Relaxed surfaces of LiNiSb (P-43m)

Miller indices refer to the conventional cell with roughly a = 5.9 Å. A slab's termination, or an adsorbate's site, needn't be the most stable one. Unless it was free, the lattice is the bulk crystal's, which may come from another functional.

A (100) slab (16 Li, 16 Ni and 16 Sb atoms), relaxed in RPBE:
48
Lattice="8.4917 0 0 0 8.4917 0 0 0 26.2891" pbc="T T F"
Ni 0 0 7.493
Li 2.141 4.246 8.508
Li 6.351 4.246 8.508
Li 2.298 0 8.558
Li 6.193 0 8.558
Sb 0 2.18 8.661
Sb 0 6.311 8.661
Sb 4.246 2.102 8.772
Sb 4.246 6.39 8.772
Ni 0 0 10.117
Ni 2.114 2.14 10.14
Ni 6.377 2.14 10.14
Ni 2.114 6.351 10.14
Ni 6.377 6.351 10.14
Ni 4.246 4.246 10.157
Sb 2.08 0 11.596
Sb 6.412 0 11.596
Sb 2.171 4.246 11.648
Sb 6.321 4.246 11.648
Li 0 2.275 11.718
Li 0 6.217 11.718
Li 4.246 1.974 11.751
Li 4.246 6.518 11.751
Ni 0 0 13.121
Ni 4.246 4.246 13.168
Li 2.272 0 14.538
Li 6.219 0 14.538
Sb 0 2.075 14.641
Li 1.971 4.246 14.571
Li 6.521 4.246 14.571
Sb 0 6.417 14.641
Sb 4.246 2.166 14.693
Sb 4.246 6.326 14.693
Ni 0 0 16.133
Ni 2.105 2.131 16.149
Ni 6.386 2.131 16.149
Ni 2.105 6.36 16.149
Ni 6.386 6.36 16.149
Ni 4.246 4.246 16.172
Sb 2.144 0 17.517
Sb 6.347 0 17.517
Sb 2.066 4.246 17.628
Sb 6.426 4.246 17.628
Li 4.246 1.948 17.731
Li 4.246 6.544 17.731
Li 0 2.105 17.781
Li 0 6.387 17.781
Ni 4.246 4.246 18.796

A (100) slab with H added as an adsorbate (1 H, 16 Li, 16 Ni and 16 Sb atoms), relaxed in RPBE with the first 33 atoms held:
49
Lattice="8.4917 0 0 0 8.4917 0 0 0 26.2891" pbc="T T F"
Ni 0 0 6.243
Li 2.298 0 7.308
Li 6.193 0 7.308
Li 2.141 4.246 7.258
Li 6.351 4.246 7.258
Sb 0 2.18 7.411
Sb 0 6.311 7.411
Sb 4.246 2.102 7.522
Sb 4.246 6.39 7.522
Ni 0 0 8.867
Ni 2.114 2.14 8.89
Ni 6.377 2.14 8.89
Ni 4.246 4.246 8.907
Ni 2.114 6.351 8.89
Ni 6.377 6.351 8.89
Sb 2.08 0 10.346
Sb 6.412 0 10.346
Sb 2.171 4.246 10.398
Sb 6.321 4.246 10.398
Li 4.246 1.974 10.501
Li 0 2.275 10.468
Li 0 6.217 10.468
Li 4.246 6.518 10.501
Ni 0 0 11.871
Ni 4.246 4.246 11.918
Li 2.272 0 13.288
Li 6.219 0 13.288
Li 1.971 4.246 13.321
Li 6.521 4.246 13.321
Sb 0 2.075 13.391
Sb 4.246 2.166 13.443
Sb 4.246 6.326 13.443
Sb 0 6.417 13.391
Ni 0 0 14.889
Ni 2.111 2.13 14.896
Ni 6.381 2.13 14.896
Ni 4.247 4.246 14.9
Ni 2.111 6.362 14.896
Ni 6.381 6.361 14.896
Sb 2.16 0 16.251
Sb 6.332 0 16.25
Sb 2.065 4.246 16.348
Sb 6.426 4.246 16.349
Li 0 2.092 16.542
Li 0 6.399 16.542
Li 4.246 1.953 16.561
Li 4.246 6.538 16.561
Ni 4.244 4.246 17.523
H 4.225 4.246 19.024
